Relaxed surfaces of MgW2O6 (P42/mnm)

Miller indices refer to the conventional cell with roughly a = 4.7 Å, c = 8.7 Å. A slab's termination, or an adsorbate's site, needn't be the most stable one. Unless it was free, the lattice is the bulk crystal's, which may come from another functional.

A (110) slab (8 Mg, 48 O and 16 W atoms), relaxed in r2SCAN:
72
Lattice="6.6678 0 0 0 8.8012 0 0 0 27.677" pbc="T T F"
O 0.01 2.818 7.407
O 0.01 5.973 7.407
O 0.01 8.796 7.487
O 2.039 4.396 8.513
O 4.648 4.396 8.513
W 0.01 1.533 8.587
Mg 0.01 4.396 8.609
W 0.01 7.258 8.587
O 2.06 1.637 8.676
O 4.626 1.637 8.674
O 2.06 7.155 8.676
O 4.626 7.155 8.674
Mg 3.343 8.796 8.815
W 3.343 3.047 9.117
W 3.344 5.744 9.117
O 0.008 8.796 9.935
O 0.008 2.843 10.141
O 0.008 5.949 10.141
O 3.343 8.796 10.766
O 3.343 2.928 10.884
O 3.343 5.863 10.884
Mg 0.008 8.796 11.9
O 1.465 1.56 12.087
O 5.22 1.56 12.087
W 0.009 3.064 12.055
W 0.009 5.727 12.055
O 1.465 7.231 12.087
O 5.22 7.231 12.087
O 1.444 4.396 12.158
O 5.242 4.396 12.158
W 3.343 1.273 12.274
W 3.343 7.518 12.274
Mg 3.343 4.396 12.444
O 3.343 2.786 13.684
O 3.343 6.005 13.684
O 3.342 8.796 13.737
O 0.007 8.796 13.897
O 0.009 2.786 13.951
O 0.009 6.005 13.951
Mg 0.008 4.396 15.191
W 0.009 1.273 15.361
W 0.009 7.518 15.361
O 1.887 1.56 15.548
O 4.799 1.56 15.548
O 1.908 4.396 15.477
O 4.777 4.396 15.477
O 1.887 7.232 15.548
O 4.799 7.231 15.548
W 3.342 3.064 15.58
W 3.342 5.727 15.58
Mg 3.343 8.796 15.735
O 0.009 2.928 16.75
O 0.009 5.863 16.751
O 0.009 8.796 16.869
O 3.342 2.843 17.493
O 3.342 5.948 17.494
O 3.343 8.796 17.7
W 0.008 3.047 18.518
W 0.008 5.744 18.518
Mg 0.009 8.796 18.82
W 3.341 1.534 19.048
O 1.291 1.637 18.959
O 5.393 1.637 18.96
Mg 3.341 4.396 19.024
O 1.291 7.155 18.959
O 5.393 7.154 18.96
W 3.341 7.258 19.049
O 1.312 4.396 19.122
O 5.37 4.396 19.121
O 3.342 8.796 20.148
O 3.341 2.819 20.228
O 3.341 5.973 20.228

A (100) slab (6 Mg, 36 O and 12 W atoms), relaxed in r2SCAN:
54
Lattice="4.7148 0 0 0 8.8012 0 0 0 28.6027" pbc="T T F"
O 0.322 1.668 7.235
O 0.322 7.133 7.235
O 0.877 4.401 7.603
Mg 4.592 0 8.337
W 0.163 2.878 8.506
W 0.163 5.923 8.506
O 3.679 4.401 9.011
O 3.721 1.558 9.415
O 3.721 7.243 9.415
O 1.387 0 9.639
O 1.447 2.834 9.802
O 1.447 5.968 9.802
Mg 2.57 4.401 10.719
W 2.379 1.261 10.814
W 2.379 7.54 10.814
O 3.481 2.817 11.745
O 3.481 5.984 11.745
O 3.429 0 11.861
O 1.064 1.523 12.132
O 1.114 4.401 12.05
O 1.064 7.278 12.132
W 0.094 3.089 13.101
W 0.094 5.712 13.101
Mg 0.059 0 13.177
O 3.724 4.401 14.051
O 3.723 1.58 14.161
O 3.723 7.221 14.161
O 1.366 2.82 14.441
O 1.366 5.981 14.441
O 1.367 0 14.552
Mg 2.416 4.401 15.426
W 2.451 1.312 15.502
W 2.451 7.49 15.502
O 3.422 2.878 16.471
O 3.422 5.924 16.471
O 3.471 0 16.552
O 1.071 4.401 16.742
O 1.124 1.583 16.857
O 1.124 7.218 16.857
W 0.022 3.139 17.789
W 0.022 5.662 17.789
Mg 0.213 0 17.883
O 3.805 1.567 18.801
O 3.805 7.234 18.801
O 3.744 4.401 18.963
O 1.363 2.842 19.188
O 1.363 5.959 19.188
O 1.322 0 19.591
W 2.52 1.523 20.097
W 2.52 7.279 20.097
Mg 2.235 4.401 20.265
O 3.235 0 20.999
O 2.68 2.733 21.368
O 2.68 6.069 21.368

A (101) slab (6 Mg, 36 O and 12 W atoms), relaxed in r2SCAN:
54
Lattice="4.7148 0 0 0 9.9846 0 0 0 27.5582" pbc="T T F"
O 4.71 9.781 7.409
O 3.432 6.074 7.583
Mg 4.433 7.783 7.755
O 1.234 2.01 8.717
O 1.29 7.145 8.743
W 2.51 5.516 9.037
W 0.193 0.462 9.075
O 3.557 3.794 9.173
O 3.646 8.656 9.353
O 1.129 4.614 9.878
W 0.09 2.841 10.138
O 1.395 9.619 10.145
W 2.329 7.763 10.292
O 3.689 1.2 10.362
O 3.465 6.18 10.53
O 1.363 2.418 11.5
O 1.041 7.375 11.577
Mg 2.472 0.574 11.728
Mg 0.007 5.491 11.752
O 3.736 3.658 11.854
O 3.411 8.646 11.935
O 1.416 4.888 12.825
O 1.072 9.903 12.881
W 2.429 3.251 13.129
W 0.038 8.274 13.188
O 3.459 1.429 13.344
O 3.727 6.421 13.353
O 1.102 2.416 14.214
O 1.369 7.408 14.205
W 0.072 0.594 14.429
W 2.395 5.556 14.37
O 3.429 3.926 14.677
O 3.774 8.942 14.734
O 1.054 5.184 15.624
O 1.378 0.187 15.704
Mg 0.115 3.271 15.83
Mg 2.364 8.339 15.806
O 3.398 6.454 15.981
O 3.72 1.427 16.058
O 1.108 7.649 17.028
O 1.332 2.645 17.196
W 4.687 6.067 17.266
W 2.447 1.004 17.421
O 3.753 4.211 17.414
O 3.486 9.216 17.68
O 1.289 5.174 18.205
O 1.2 0.051 18.385
W 2.551 3.383 18.483
W 0.152 8.313 18.522
O 3.592 1.835 18.841
O 3.648 6.684 18.815
Mg 2.076 6.046 19.803
O 1.075 7.755 19.975
O 2.353 4.048 20.15

A (201) slab (10 Mg, 60 O and 20 W atoms), relaxed in r2SCAN:
90
Lattice="4.7148 0 0 0 18.223 0 0 0 28.4586" pbc="T T F"
O 0.018 0.867 7.366
Mg 4.454 17.17 8.146
O 3.455 15.462 8.351
O 1.439 3.243 8.467
O 4.707 5.835 8.679
W 0.204 1.808 8.882
O 1.307 16.748 9.252
O 3.657 0.142 9.512
W 0.22 4.324 9.582
O 4.675 9.252 9.58
W 2.531 15.21 9.887
O 3.692 2.86 9.978
O 1.382 1.215 10.143
Mg 4.528 7.283 10.214
O 1.261 11.679 10.358
O 3.576 13.546 10.388
W 2.342 17.677 10.634
O 1.448 4.174 10.934
O 1.148 14.498 10.892
O 3.759 5.477 10.991
W 0.233 10.23 11.048
O 3.491 16.184 11.196
Mg 2.535 2.442 11.492
O 1.421 6.925 11.454
W 0.107 12.808 11.527
O 3.761 8.456 11.767
O 1.076 17.565 11.989
O 3.447 0.664 12.054
O 3.74 11.246 12.147
O 1.482 9.663 12.235
W 2.41 5.412 12.278
Mg 0.033 15.76 12.53
O 1.09 2.11 12.732
O 3.459 3.673 12.889
W 2.405 7.895 12.89
O 1.389 12.72 12.945
O 3.758 14.001 13.029
W 0.07 0.574 13.372
O 1.082 4.835 13.495
O 3.384 6.396 13.648
Mg 2.468 10.95 13.575
O 1.438 15.437 13.72
O 3.76 17.024 13.912
W 0.085 3.092 14.11
O 1.031 7.852 14.18
O 3.389 9.133 14.278
W 2.443 13.893 14.349
O 1.402 18.183 14.547
O 3.795 1.547 14.738
O 1.027 10.589 14.811
Mg 0.111 6.034 14.884
O 3.439 12.149 14.964
W 2.427 16.41 15.087
O 1.401 2.983 15.43
O 3.747 4.264 15.514
W 0.047 9.089 15.569
O 1.102 13.311 15.569
O 3.447 14.874 15.727
Mg 2.39 1.224 15.929
O 3.84 7.321 16.224
W 0.052 11.573 16.181
O 1.382 5.738 16.312
O 1.09 16.32 16.405
O 3.433 17.642 16.469
O 1.403 8.528 16.691
W 2.465 4.177 16.931
O 3.779 10.059 17.004
Mg 0.178 14.542 16.967
O 1.134 0.8 17.263
W 2.591 6.755 17.411
O 1.402 11.508 17.467
O 3.805 12.81 17.525
O 3.506 2.486 17.567
W 4.7 17.53 17.824
O 1.219 3.438 18.07
O 3.618 5.306 18.101
Mg 2.17 9.701 18.244
O 3.74 15.769 18.316
O 1.335 14.124 18.48
W 0.173 1.774 18.572
O 2.318 7.733 18.879
W 2.577 12.66 18.877
O 1.299 16.842 18.946
O 3.665 0.236 19.207
W 2.561 15.177 19.576
O 2.349 11.15 19.779
O 3.796 13.742 19.991
O 1.097 1.523 20.108
Mg 2.096 18.038 20.313
O 2.376 16.117 21.093
